Relaxed crystal structures

TaGaC (P4/nmm), relaxed in r2SCAN:
{"group": "P4/nmm", "origin": 2, "cell": {"a": 3.074, "c": 9.584}, "sites": [["Ta", "2c", 0.25, 0.25, 0.1146], ["Ga", "2c", 0.25, 0.25, 0.4087], ["C", "2c", 0.25, 0.25, 0.8834]]}

TaGaC (P4/nmm), relaxed in r2SCAN:
{"group": "P4/nmm", "origin": 2, "cell": {"a": 3.095, "c": 9.233}, "sites": [["Ta", "2c", 0.25, 0.25, 0.1179], ["Ga", "2c", 0.25, 0.25, 0.6258], ["C", "2c", 0.25, 0.25, 0.8861]]}

HfGaC (P4/nmm), relaxed in r2SCAN:
{"group": "P4/nmm", "origin": 2, "cell": {"a": 3.225, "c": 9.5}, "sites": [["Hf", "2c", 0.25, 0.25, 0.1182], ["Ga", "2c", 0.25, 0.25, 0.6542], ["C", "2c", 0.25, 0.25, 0.8829]]}

TaGaC (P3m1), relaxed in r2SCAN:
{"group": "P3m1", "cell": {"a": 3.173, "c": 9.573}, "sites": [["Ta", "1a", 0, 0, 0], ["C", "1b", "1/3", "2/3", 0.1215], ["Ta", "1c", "2/3", "1/3", 0.2626], ["C", "1a", 0, 0, 0.3794], ["Ga", "1a", 0, 0, 0.5785], ["Ga", "1c", "2/3", "1/3", 0.7766]]}

TaGaC (P3m1), relaxed in r2SCAN:
{"group": "P3m1", "cell": {"a": 3.125, "c": 9.356}, "sites": [["Ta", "1a", 0, 0, 0], ["C", "1b", "1/3", "2/3", 0.1273], ["Ta", "1c", "2/3", "1/3", 0.2638], ["C", "1a", 0, 0, 0.4078], ["Ga", "1b", "1/3", "2/3", 0.5291], ["Ga", "1c", "2/3", "1/3", 0.764]]}

Ga (Cmcm), no spin, relaxed in r2SCAN:
{"group": "Cmcm", "cell": {"a": 2.737, "b": 7.925, "c": 3.344}, "sites": [["Ga", "4c", 0, 0.1338, 0.25]]}

TaGaC (Cmce), relaxed in r2SCAN:
{"group": "Cmce", "cell": {"a": 4.443, "b": 101.939, "c": 4.449}, "sites": [["Ga", "8f", 0, 0.0116, 0.0822], ["Ga", "8f", 0, 0.0259, 0.5823], ["Ga", "8f", 0, 0.0493, 0.4196], ["Ga", "8f", 0, 0.0637, 0.9195], ["Ga", "8f", 0, 0.0872, 0.068], ["Ga", "8f", 0, 0.1024, 0.5665], ["Ta", "8f", 0, 0.1298, 0.4995], ["C", "8f", 0, 0.1292, 0.0016], ["Ta", "8f", 0, 0.1515, 0.0003], ["C", "8f", 0, 0.1511, 0.5002], ["Ta", "8f", 0, 0.173, 0.5003], ["C", "8f", 0, 0.1734, 0.0001], ["Ta", "8f", 0, 0.1954, 0], ["C", "8f", 0, 0.1951, 0.4999], ["Ta", "8f", 0, 0.2171, 0.5], ["C", "8f", 0, 0.2171, 0], ["Ta", "8f", 0, 0.2388, 0], ["C", "8f", 0, 0.2392, 0.5]]}

TaGaC (Ama2), relaxed in r2SCAN:
{"group": "Ama2", "cell": {"a": 4.451, "b": 4.458, "c": 109.167}, "sites": [["Ta", "4b", 0.25, 0.2513, 0], ["C", "4b", 0.25, 0.7452, -0.0011], ["Ta", "4b", 0.25, 0.7494, 0.0196], ["C", "4b", 0.25, 0.2484, 0.0196], ["Ta", "4b", 0.25, 0.2498, 0.0401], ["C", "4b", 0.25, 0.7496, 0.0401], ["Ta", "4b", 0.25, 0.7503, 0.0606], ["C", "4b", 0.25, 0.2505, 0.0605], ["Ta", "4b", 0.25, 0.2501, 0.081], ["C", "4b", 0.25, 0.7502, 0.0811], ["Ta", "4b", 0.25, 0.7501, 0.1016], ["C", "4b", 0.25, 0.25, 0.1015], ["Ta", "4b", 0.25, 0.2501, 0.1219], ["C", "4b", 0.25, 0.7499, 0.122], ["Ta", "4b", 0.25, 0.75, 0.1425], ["C", "4b", 0.25, 0.2499, 0.1425], ["Ta", "4b", 0.25, 0.2499, 0.1631], ["C", "4b", 0.25, 0.75, 0.1629], ["Ta", "4b", 0.25, 0.75, 0.1834], ["C", "4b", 0.25, 0.25, 0.1836], ["Ta", "4b", 0.25, 0.2503, 0.2041], ["C", "4b", 0.25, 0.7502, 0.2038], ["Ta", "4b", 0.25, 0.7502, 0.2243], ["C", "4b", 0.25, 0.2501, 0.2246], ["Ta", "4b", 0.25, 0.2494, 0.2445], ["C", "4b", 0.25, 0.7517, 0.2451], ["Ga", "4b", 0.25, 0.3181, 0.2701], ["Ga", "4b", 0.25, 0.8194, 0.2842], ["Ga", "4b", 0.25, 0.668, 0.3062], ["Ga", "4b", 0.25, 0.1678, 0.3196], ["Ga", "4b", 0.25, 0.3327, 0.3413], ["Ga", "4b", 0.25, 0.833, 0.3546], ["Ga", "4b", 0.25, 0.6668, 0.3763], ["Ga", "4b", 0.25, 0.1667, 0.3895], ["Ga", "4b", 0.25, 0.334, 0.4112], ["Ga", "4b", 0.25, 0.8339, 0.4244], ["Ga", "4b", 0.25, 0.6576, 0.446], ["Ga", "4b", 0.25, 0.1555, 0.4589], ["Ga", "4b", 0.25, 0.3387, 0.48]]}

TaGaC (P-3m1), relaxed in r2SCAN:
{"group": "P-3m1", "cell": {"a": 3.158, "c": 9.804}, "sites": [["C", "2c", 0, 0, 0.0734], ["Ta", "2d", "1/3", "2/3", 0.1919], ["Ga", "2d", "2/3", "1/3", 0.4023]]}

TaGaC (P3m1), relaxed in r2SCAN:
{"group": "P3m1", "cell": {"a": 3.162, "c": 120.111}, "sites": [["Ta", "1a", 0, 0, 0.0006], ["C", "1b", "1/3", "2/3", 0.0104], ["Ta", "1c", "2/3", "1/3", 0.021], ["C", "1a", 0, 0, 0.0319], ["Ta", "1b", "1/3", "2/3", 0.043], ["C", "1c", "2/3", "1/3", 0.0534], ["Ta", "1a", 0, 0, 0.0639], ["C", "1b", "1/3", "2/3", 0.0748], ["Ta", "1c", "2/3", "1/3", 0.0856], ["C", "1a", 0, 0, 0.0962], ["Ta", "1b", "1/3", "2/3", 0.1069], ["C", "1c", "2/3", "1/3", 0.1176], ["Ta", "1a", 0, 0, 0.1284], ["C", "1b", "1/3", "2/3", 0.139], ["Ta", "1c", "2/3", "1/3", 0.1497], ["C", "1a", 0, 0, 0.1604], ["Ta", "1b", "1/3", "2/3", 0.1712], ["C", "1c", "2/3", "1/3", 0.1819], ["Ta", "1a", 0, 0, 0.1925], ["C", "1b", "1/3", "2/3", 0.2033], ["Ta", "1c", "2/3", "1/3", 0.214], ["C", "1a", 0, 0, 0.2247], ["Ta", "1b", "1/3", "2/3", 0.2353], ["C", "1c", "2/3", "1/3", 0.2461], ["Ta", "1a", 0, 0, 0.2568], ["C", "1b", "1/3", "2/3", 0.2675], ["Ta", "1c", "2/3", "1/3", 0.2782], ["C", "1a", 0, 0, 0.2889], ["Ta", "1b", "1/3", "2/3", 0.2997], ["C", "1c", "2/3", "1/3", 0.3103], ["Ta", "1a", 0, 0, 0.321], ["C", "1b", "1/3", "2/3", 0.3317], ["Ta", "1c", "2/3", "1/3", 0.3425], ["C", "1a", 0, 0, 0.3531], ["Ta", "1b", "1/3", "2/3", 0.3638], ["C", "1c", "2/3", "1/3", 0.3746], ["Ta", "1a", 0, 0, 0.3853], ["C", "1b", "1/3", "2/3", 0.396], ["Ta", "1c", "2/3", "1/3", 0.4066], ["C", "1a", 0, 0, 0.4174], ["Ta", "1b", "1/3", "2/3", 0.4282], ["C", "1c", "2/3", "1/3", 0.4388], ["Ta", "1a", 0, 0, 0.4494], ["C", "1b", "1/3", "2/3", 0.4602], ["Ta", "1c", "2/3", "1/3", 0.471], ["C", "1a", 0, 0, 0.4816], ["Ta", "1b", "1/3", "2/3", 0.4922], ["C", "1c", "2/3", "1/3", 0.503], ["Ta", "1a", 0, 0, 0.514], ["C", "1b", "1/3", "2/3", 0.5245], ["Ta", "1c", "2/3", "1/3", 0.5347], ["C", "1a", 0, 0, 0.5462], ["Ga", "1b", "1/3", "2/3", 0.5551], ["Ga", "1c", "2/3", "1/3", 0.5731], ["Ga", "1a", 0, 0, 0.5898], ["Ga", "1b", "1/3", "2/3", 0.6068], ["Ga", "1c", "2/3", "1/3", 0.6238], ["Ga", "1a", 0, 0, 0.6407], ["Ga", "1b", "1/3", "2/3", 0.6578], ["Ga", "1c", "2/3", "1/3", 0.6749], ["Ga", "1a", 0, 0, 0.6921], ["Ga", "1b", "1/3", "2/3", 0.7093], ["Ga", "1c", "2/3", "1/3", 0.7265], ["Ga", "1a", 0, 0, 0.7437], ["Ga", "1b", "1/3", "2/3", 0.7609], ["Ga", "1c", "2/3", "1/3", 0.778], ["Ga", "1a", 0, 0, 0.7952], ["Ga", "1b", "1/3", "2/3", 0.8124], ["Ga", "1c", "2/3", "1/3", 0.8296], ["Ga", "1a", 0, 0, 0.8468], ["Ga", "1b", "1/3", "2/3", 0.8639], ["Ga", "1c", "2/3", "1/3", 0.881], ["Ga", "1a", 0, 0, 0.8981], ["Ga", "1b", "1/3", "2/3", 0.9149], ["Ga", "1c", "2/3", "1/3", 0.932], ["Ga", "1a", 0, 0, 0.9486], ["Ga", "1b", "1/3", "2/3", 0.9653], ["Ga", "1c", "2/3", "1/3", 0.9825]]}

TaGaC (Pma2), relaxed in r2SCAN:
{"group": "Pma2", "cell": {"a": 4.474, "b": 4.474, "c": 53.518}, "sites": [["Ta", "2c", 0.25, 0.2519, 0], ["C", "2c", 0.25, 0.7448, 0.9976], ["Ta", "2c", 0.25, 0.7493, 0.0401], ["C", "2c", 0.25, 0.2484, 0.0396], ["Ta", "2c", 0.25, 0.2494, 0.0813], ["C", "2c", 0.25, 0.7497, 0.0814], ["Ta", "2c", 0.25, 0.7502, 0.1229], ["C", "2c", 0.25, 0.2505, 0.123], ["Ta", "2c", 0.25, 0.25, 0.1647], ["C", "2c", 0.25, 0.7502, 0.1645], ["Ta", "2c", 0.25, 0.7502, 0.2062], ["C", "2c", 0.25, 0.2497, 0.2062], ["Ta", "2c", 0.25, 0.25, 0.2476], ["C", "2c", 0.25, 0.7498, 0.2479], ["Ta", "2c", 0.25, 0.7499, 0.2897], ["C", "2c", 0.25, 0.2501, 0.2893], ["Ta", "2c", 0.25, 0.25, 0.331], ["C", "2c", 0.25, 0.7502, 0.331], ["Ta", "2c", 0.25, 0.7502, 0.3722], ["C", "2c", 0.25, 0.25, 0.3729], ["Ta", "2c", 0.25, 0.2501, 0.4147], ["C", "2c", 0.25, 0.7497, 0.4141], ["Ta", "2c", 0.25, 0.7503, 0.4555], ["C", "2c", 0.25, 0.2496, 0.4557], ["Ta", "2c", 0.25, 0.2533, 0.4947], ["C", "2c", 0.25, 0.7497, 0.4994], ["Ga", "2c", 0.25, 0.8193, 0.5377], ["Ga", "2c", 0.25, 0.3271, 0.563], ["Ga", "2c", 0.25, 0.1607, 0.6075], ["Ga", "2c", 0.25, 0.6601, 0.6335], ["Ga", "2c", 0.25, 0.8363, 0.6776], ["Ga", "2c", 0.25, 0.3367, 0.7042], ["Ga", "2c", 0.25, 0.1647, 0.7484], ["Ga", "2c", 0.25, 0.6646, 0.7751], ["Ga", "2c", 0.25, 0.8355, 0.8193], ["Ga", "2c", 0.25, 0.3355, 0.846], ["Ga", "2c", 0.25, 0.1573, 0.8901], ["Ga", "2c", 0.25, 0.6548, 0.9162], ["Ga", "2c", 0.25, 0.8416, 0.9592]]}

TaGaC (I4/mmm), relaxed in r2SCAN:
{"group": "I4/mmm", "cell": {"a": 3.142, "c": 102.974}, "sites": [["Ta", "4e", 0, 0, 0.1311], ["Ta", "4e", 0, 0, 0.1738], ["Ta", "4e", 0, 0, 0.2174], ["Ta", "4e", 0, 0, 0.2611], ["Ta", "4e", 0, 0, 0.304], ["Ta", "4e", 0, 0, 0.3476], ["Ga", "4e", 0, 0, 0.0261], ["Ga", "4e", 0, 0, 0.05], ["Ga", "4e", 0, 0, 0.1039], ["Ga", "4e", 0, 0, 0.4117], ["Ga", "4e", 0, 0, 0.4356], ["Ga", "4e", 0, 0, 0.4881], ["C", "4e", 0, 0, 0.1521], ["C", "4e", 0, 0, 0.1956], ["C", "4e", 0, 0, 0.2393], ["C", "4e", 0, 0, 0.2825], ["C", "4e", 0, 0, 0.3258], ["C", "4e", 0, 0, 0.3696]]}

TaGaC (P4/nmm), relaxed in r2SCAN:
{"group": "P4/nmm", "origin": 2, "cell": {"a": 3.15, "c": 109.893}, "sites": [["Ta", "2c", 0.25, 0.25, 0.01], ["C", "2c", 0.25, 0.25, 0.9897], ["Ta", "2c", 0.25, 0.25, 0.9695], ["C", "2c", 0.25, 0.25, 0.0305], ["Ta", "2c", 0.25, 0.25, 0.051], ["C", "2c", 0.25, 0.25, 0.9492], ["Ta", "2c", 0.25, 0.25, 0.9289], ["C", "2c", 0.25, 0.25, 0.0713], ["Ta", "2c", 0.25, 0.25, 0.0916], ["C", "2c", 0.25, 0.25, 0.9085], ["Ta", "2c", 0.25, 0.25, 0.888], ["C", "2c", 0.25, 0.25, 0.1119], ["Ta", "2c", 0.25, 0.25, 0.1321], ["C", "2c", 0.25, 0.25, 0.8676], ["Ta", "2c", 0.25, 0.25, 0.8473], ["C", "2c", 0.25, 0.25, 0.1525], ["Ta", "2c", 0.25, 0.25, 0.173], ["C", "2c", 0.25, 0.25, 0.8271], ["Ta", "2c", 0.25, 0.25, 0.8069], ["C", "2c", 0.25, 0.25, 0.1934], ["Ta", "2c", 0.25, 0.25, 0.2139], ["C", "2c", 0.25, 0.25, 0.7865], ["Ta", "2c", 0.25, 0.25, 0.7661], ["C", "2c", 0.25, 0.25, 0.2341], ["Ta", "2c", 0.25, 0.25, 0.2539], ["C", "2c", 0.25, 0.25, 0.7455], ["Ga", "2c", 0.25, 0.25, 0.2793], ["Ga", "2c", 0.25, 0.25, 0.7062], ["Ga", "2c", 0.25, 0.25, 0.6837], ["Ga", "2c", 0.25, 0.25, 0.3297], ["Ga", "2c", 0.25, 0.25, 0.3521], ["Ga", "2c", 0.25, 0.25, 0.6349], ["Ga", "2c", 0.25, 0.25, 0.6125], ["Ga", "2c", 0.25, 0.25, 0.4005], ["Ga", "2c", 0.25, 0.25, 0.4229], ["Ga", "2c", 0.25, 0.25, 0.5641], ["Ga", "2c", 0.25, 0.25, 0.5418], ["Ga", "2c", 0.25, 0.25, 0.4712], ["Ga", "2c", 0.25, 0.25, 0.4935]]}
